Relaxed point defects in YGaO3 (Pnma)

Each is one defect in a periodic cell, named by the atoms that it adds and removes. Nearby atoms may have rearranged, and its site needn't be the most stable one. Unless it was free, the lattice is the bulk crystal's, which may come from another functional.

One interstitial Fe atom (FeGa16O48Y16, atomic moments summing to 1.9 μB), loosely relaxed in r2SCAN:
81
Lattice="0 0 10.5118 -5.5355 -7.5459 5.2559 5.5355 -7.5459 5.2559" pbc="T T T"
Y -0.431 -1.895 2.748
O 1.16 -3.364 3.5
O -1.854 -3.207 4.128
O -0.211 -5.805 4.52
Ga 0.419 -4.136 5.02
Ga -5.489 -7.519 5.313
Y 3.219 -5.732 5.315
Y -2.405 -5.65 5.359
Fe -1.078 -2.897 5.943
O 0.36 -1.634 6.07
O 1.661 -7.123 6.247
O -3.861 -7.102 6.325
O 1.824 -4.284 6.255
O -1.097 -7.156 6.841
O 4.451 -7.134 6.874
O -1.306 -4.436 7.03
O -2.578 -9.421 7.303
O 2.92 -9.375 7.28
Y 0.353 -5.692 7.816
Ga 2.702 -11.268 7.861
Ga -2.804 -7.54 7.905
Ga 2.754 -7.523 7.869
Ga 2.775 -3.783 7.884
Y -0.419 -9.41 7.953
Y -0.337 -1.762 8.176
O 2.562 -5.66 8.448
O -3.067 -5.692 8.541
O 0.997 -10.896 8.872
O -4.471 -8.007 8.949
O 1.025 -7.898 8.863
O 1.075 -3.367 8.883
O -1.703 -10.929 9.482
O -1.706 -7.954 9.473
O 3.835 -7.91 9.509
O -1.707 -3.333 9.531
O -0.163 -13.205 9.966
O -0.216 -5.646 9.979
Y 2.236 -9.345 10.349
Y -3.133 -9.411 10.438
Ga -0.03 -11.31 10.511
Ga -0.072 -7.54 10.484
Ga -0.01 -3.752 10.507
Y 3.152 -5.676 10.588
Y -2.415 -5.602 10.637
O 0.096 -9.412 11.051
O 0.203 -1.869 11.055
O 1.625 -11.721 11.545
O 1.65 -7.155 11.499
O 1.692 -4.192 11.473
O -3.847 -7.004 11.584
O -1.077 -11.714 12.135
O -1.115 -7.133 12.101
O -1.095 -4.144 12.118
O 4.41 -7.059 12.151
O 3.011 -9.463 12.538
O -2.588 -9.425 12.594
Y 0.381 -5.68 12.881
Y 0.343 -13.189 13.063
Ga 2.757 -7.553 13.118
Ga -2.765 -7.511 13.147
Ga 2.689 -11.342 13.213
Y -0.407 -9.445 13.22
O 2.534 -5.671 13.687
O -2.958 -5.608 13.706
O 1.12 -8.031 14.13
O 1.053 -10.903 14.169
O -4.392 -7.888 14.228
O -1.689 -10.918 14.739
O -1.681 -7.991 14.726
O 3.855 -7.918 14.773
O -0.201 -13.183 15.22
Y -3.12 -9.445 15.673
Y 2.363 -9.413 15.671
Ga -0.011 -7.587 15.738
Ga 0.02 -15.026 15.812
Ga -0.023 -11.307 15.767
O 0.167 -9.434 16.314
O 1.656 -11.674 16.781
O -1.097 -11.713 17.361
Y 0.38 -13.155 18.314
Ga -2.735 -11.332 18.352

One interstitial Fe atom (FeGa16O48Y16, charge -2), loosely relaxed in r2SCAN:
81
Lattice="0 0 10.5118 -5.5355 -7.5459 5.2559 5.5355 -7.5459 5.2559" pbc="T T T"
Y -0.417 -1.875 2.773
O 1.11 -3.315 3.673
O -1.61 -3.389 4.217
O -0.066 -5.668 4.692
Ga 0.04 -7.562 5.272
Y -2.222 -5.628 5.323
Ga 0.073 -3.776 5.268
Y 3.129 -5.724 5.443
O 0.196 -1.886 5.816
O -3.523 -7.148 6.248
O 1.664 -7.197 6.329
O 1.681 -4.205 6.311
O -0.968 -7.16 6.915
O -0.986 -4.163 6.905
O 4.292 -7.264 7.063
O -2.574 -9.406 7.322
O 2.931 -9.486 7.352
Y 0.398 -5.663 7.823
Ga -2.755 -11.312 7.936
Ga -2.726 -7.503 7.902
Ga -2.762 -3.81 7.895
Ga 2.732 -3.748 7.933
Y -0.392 -1.932 7.946
Y -0.383 -9.408 7.966
Ga 2.703 -7.6 7.988
O 2.537 -5.668 8.524
O -2.99 -5.648 8.477
O 1.112 -10.855 8.881
O -4.481 -7.934 8.886
O 1.081 -3.364 8.937
O 1.076 -7.986 8.968
O -0.661 -12.906 9.489
O -1.71 -10.659 9.472
O -1.678 -7.881 9.509
O -1.681 -3.402 9.507
O 3.815 -8.008 9.601
O -0.171 -5.665 9.981
Y -3.163 -9.328 10.424
Ga -0.147 -11.268 10.487
Y 2.384 -9.545 10.458
Ga 0.012 -7.562 10.545
Ga 5.498 -7.55 10.534
Ga 0.022 -3.792 10.534
Y -2.376 -5.66 10.615
Fe 0.781 -13.384 10.707
Y 3.112 -5.662 10.671
O 0.194 -9.446 11.112
O 0.188 -1.936 11.119
O 1.939 -11.642 11.46
O -3.834 -7.16 11.465
O 1.655 -7.132 11.583
O 1.665 -4.195 11.583
O -1.078 -7.151 12.106
O -1.088 -4.185 12.106
O -1.212 -11.69 12.201
O 4.432 -7.168 12.176
O -2.546 -9.43 12.555
O 2.949 -9.449 12.606
Y 0.356 -5.656 13.04
Y 0.262 -13.235 13.05
Ga -2.761 -7.571 13.118
Ga -2.778 -3.79 13.148
Ga 2.741 -7.556 13.17
Y -0.396 -9.466 13.263
O -2.861 -5.675 13.612
O 2.484 -5.662 13.746
O -4.393 -8.092 14.021
O 1.057 -10.942 14.158
O 1.089 -8.012 14.189
O -1.614 -7.955 14.719
O -1.712 -10.882 14.8
O 3.751 -8.082 14.755
O -0.252 -13.218 15.317
Y 2.345 -9.529 15.707
Y -3.145 -9.329 15.691
Ga -0.046 -11.34 15.789
Ga 5.308 -7.733 15.776
O 0.174 -9.465 16.324
O 1.678 -11.727 16.761
O -1.113 -11.725 17.406
Y 0.435 -13.236 18.257

One interstitial Fe atom (FeGa16O48Y16, charge -1, atomic moments summing to 1 μB), loosely relaxed in r2SCAN:
81
Lattice="0 0 10.5118 -5.5355 -7.5459 5.2559 5.5355 -7.5459 5.2559" pbc="T T T"
Ga 2.761 -3.775 2.663
Y -0.414 -1.902 2.782
O 1.104 -3.328 3.677
O -1.635 -3.41 4.256
O -0.061 -5.67 4.706
Ga 0.068 -7.561 5.277
Ga 0.077 -3.78 5.283
Y -2.184 -5.661 5.386
Y 3.178 -5.683 5.381
O 0.194 -1.895 5.824
O 1.705 -7.165 6.312
O -3.673 -7.09 6.296
O 1.707 -4.192 6.308
O -0.993 -7.153 6.909
O -0.99 -4.18 6.913
O 4.376 -7.24 7.031
O 2.945 -9.477 7.349
O -2.581 -9.4 7.342
Y 0.416 -5.67 7.838
Ga 2.743 -11.332 7.917
Ga -2.738 -7.517 7.914
Ga -2.733 -3.813 7.916
Ga 2.74 -3.753 7.935
Y -0.381 -9.416 7.969
Ga 2.734 -7.593 7.951
Y -0.375 -1.91 7.972
O -2.951 -5.663 8.515
O 2.563 -5.67 8.505
O 1.112 -10.831 8.914
O 1.077 -7.967 8.947
O -4.47 -7.949 8.907
O 1.083 -3.366 8.947
O -0.658 -13.126 9.276
O -1.734 -10.76 9.492
O -1.667 -7.922 9.515
O -1.663 -3.396 9.518
O 3.815 -8.023 9.56
O -0.164 -5.667 9.997
Fe 0.787 -13.259 10.409
Ga -0.18 -11.227 10.523
Y 2.388 -9.529 10.463
Y -3.161 -9.351 10.451
Ga 0.011 -7.559 10.545
Ga 5.484 -7.579 10.495
Ga 0.012 -3.782 10.546
Y -2.357 -5.668 10.639
Y 3.094 -5.67 10.653
O 0.19 -9.438 11.122
O 0.196 -1.911 11.138
O 1.859 -11.766 11.548
O -3.842 -7.177 11.49
O 1.654 -7.153 11.575
O 1.657 -4.186 11.576
O 4.406 -7.188 12.114
O -1.1 -7.148 12.134
O -1.101 -4.193 12.134
O -1.163 -11.668 12.236
O 2.959 -9.471 12.612
O -2.586 -9.412 12.602
Y 0.361 -13.208 13.045
Y 0.353 -5.668 13.045
Ga -2.792 -7.551 13.174
Ga 2.754 -7.557 13.174
Y -0.409 -9.439 13.272
O -2.977 -5.665 13.694
O 2.47 -5.668 13.718
O 1.063 -10.936 14.156
O -4.421 -8.049 14.162
O 1.099 -8.01 14.186
O -1.711 -10.864 14.789
O 3.786 -8.079 14.768
O -1.637 -7.927 14.764
O -0.24 -13.217 15.295
Ga -0.051 -11.306 15.743
Y 2.364 -9.524 15.709
Y -3.143 -9.362 15.704
Ga 5.329 -7.693 15.83
O 0.186 -9.446 16.331
O 1.689 -11.706 16.746
O -1.136 -11.694 17.352
Y 0.4 -13.212 18.034

One interstitial Fe atom (FeGa16O48Y16, charge +1, atomic moments summing to 2.9 μB), loosely relaxed in r2SCAN:
81
Lattice="0 0 10.5118 -5.5355 -7.5459 5.2559 5.5355 -7.5459 5.2559" pbc="T T T"
Y -0.412 -1.869 2.705
O 1.156 -3.316 3.546
O -1.845 -3.271 4.179
O -0.229 -5.792 4.519
Ga 0.485 -4.193 5.007
Ga -5.476 -7.502 5.322
Y 3.219 -5.756 5.326
Y -2.431 -5.658 5.332
Fe -1.009 -2.864 5.897
O 0.347 -1.658 6.056
O -3.862 -7.1 6.324
O 1.661 -7.145 6.254
O 1.791 -4.322 6.284
O -1.102 -7.146 6.829
O 4.46 -7.144 6.885
O -1.267 -4.396 6.953
O -2.593 -9.416 7.319
O 2.925 -9.386 7.318
Y 0.351 -5.71 7.834
Ga 2.711 -11.275 7.87
Y -0.426 -9.418 7.938
Ga -2.798 -7.525 7.897
Ga 2.758 -7.525 7.882
Ga 2.776 -3.789 7.896
Y -0.356 -1.753 8.252
O -3.04 -5.667 8.514
O 2.561 -5.673 8.46
O 1 -10.886 8.88
O -4.471 -7.984 8.947
O 1.025 -7.914 8.876
O 1.071 -3.374 8.884
O -1.708 -10.922 9.489
O -1.701 -7.937 9.462
O 3.848 -7.948 9.514
O -1.701 -3.324 9.509
O -0.16 -13.204 9.968
O -0.221 -5.646 9.994
Y 2.216 -9.355 10.34
Y -3.108 -9.382 10.43
Ga -0.041 -11.315 10.514
Ga -0.083 -7.539 10.487
Ga -0.008 -3.763 10.511
Y 3.138 -5.667 10.605
Y -2.429 -5.596 10.63
O 0.084 -9.414 11.048
O 0.197 -1.865 11.019
O 1.631 -11.709 11.536
O 1.644 -7.16 11.499
O 1.679 -4.185 11.499
O -3.853 -7.022 11.569
O -1.096 -11.732 12.128
O -1.131 -7.143 12.094
O -1.092 -4.133 12.125
O 4.413 -7.049 12.151
O 3.04 -9.454 12.5
O -2.598 -9.437 12.593
Y 0.375 -5.699 12.867
Y 0.352 -13.181 13.071
Ga 2.755 -7.551 13.114
Ga -2.774 -7.517 13.14
Ga 2.697 -11.328 13.192
Y -0.404 -9.445 13.226
O 2.515 -5.662 13.704
O -2.964 -5.613 13.687
O 1.117 -8.026 14.127
O 1.064 -10.9 14.162
O -4.392 -7.884 14.23
O -1.687 -10.921 14.741
O -1.687 -7.984 14.721
O 3.851 -7.914 14.776
O -0.207 -13.18 15.224
Y -3.107 -9.451 15.687
Y 2.358 -9.41 15.685
Ga -0.015 -7.586 15.736
Ga 0.017 -15.016 15.804
Ga -0.02 -11.307 15.764
O 0.157 -9.434 16.304
O 1.657 -11.665 16.785
O -1.104 -11.704 17.363
Y 0.374 -13.15 18.31
Ga -2.744 -11.332 18.367

One interstitial Fe atom (FeGa16O48Y16, charge +3, atomic moments summing to 2.9 μB), loosely relaxed in r2SCAN:
81
Lattice="0 0 10.5118 -5.5355 -7.5459 5.2559 5.5355 -7.5459 5.2559" pbc="T T T"
Y -0.28 -1.828 2.598
Ga 2.735 -3.774 2.662
O 1.083 -3.269 3.753
O -1.904 -3.443 4.319
O -0.24 -5.766 4.547
Ga 0.419 -4.214 5.184
Ga -5.488 -7.496 5.281
Y 3.193 -5.764 5.3
Y -2.445 -5.641 5.33
Fe -1.092 -2.466 5.552
O 1.661 -7.172 6.218
O 0.403 -1.708 6.168
O -3.887 -7.113 6.312
O 1.768 -4.376 6.358
O -0.981 -4.07 6.685
O -1.1 -7.087 6.815
O 4.457 -7.197 6.922
O -2.662 -9.415 7.341
O 2.974 -9.407 7.381
Ga 2.701 -7.563 7.783
Y -0.463 -9.445 7.904
Ga -2.78 -7.504 7.871
Y 0.359 -5.689 7.883
Ga 2.8 -3.829 7.919
Y -0.316 -1.866 8.277
O -2.911 -5.596 8.37
O 2.593 -5.796 8.521
O 0.982 -10.88 8.884
O 1.017 -7.935 8.853
O 1.112 -3.47 8.93
O -4.422 -7.914 8.964
O -1.691 -7.91 9.432
O -1.74 -10.932 9.503
O -1.696 -3.357 9.461
O 4.106 -8.431 9.731
O -0.185 -13.206 9.978
O -0.228 -5.643 10.02
Y 2.021 -9.352 10.31
Ga -0.092 -11.334 10.524
Y -3.049 -9.355 10.466
Ga -0.126 -7.514 10.496
Ga -0.005 -3.787 10.544
Ga -5.447 -7.434 10.587
Y -2.453 -5.577 10.568
Y 3.122 -5.594 10.683
O 0.182 -1.872 10.922
O -0.028 -9.414 11.054
O 1.627 -11.667 11.523
O 1.643 -7.193 11.465
O -3.838 -7.013 11.567
O 1.627 -4.16 11.595
O -1.114 -11.773 12.135
O -1.163 -7.133 12.088
O 4.406 -7.004 12.118
O -1.099 -4.111 12.156
O 3.125 -9.464 12.394
O -2.608 -9.457 12.636
Y 0.343 -5.732 12.912
Y 0.374 -13.183 13.063
Ga 2.713 -11.263 13.117
Ga 2.783 -7.555 13.091
Ga -2.786 -7.512 13.147
Y -0.425 -9.441 13.259
O 2.501 -5.656 13.689
O -2.98 -5.603 13.697
O 1.125 -8.02 14.097
O 1.083 -10.896 14.151
O -4.404 -7.89 14.206
O -1.682 -7.966 14.722
O 3.845 -7.937 14.747
O -1.693 -10.946 14.762
O -0.23 -13.194 15.201
Y -3.1 -9.435 15.67
Y 2.355 -9.428 15.684
Ga -0.023 -7.575 15.729
Ga -0.021 -11.311 15.76
O 0.149 -9.425 16.285
O 1.657 -11.653 16.773
O -1.12 -11.667 17.382
Y 0.357 -13.138 18.321
Ga 2.715 -11.289 18.369
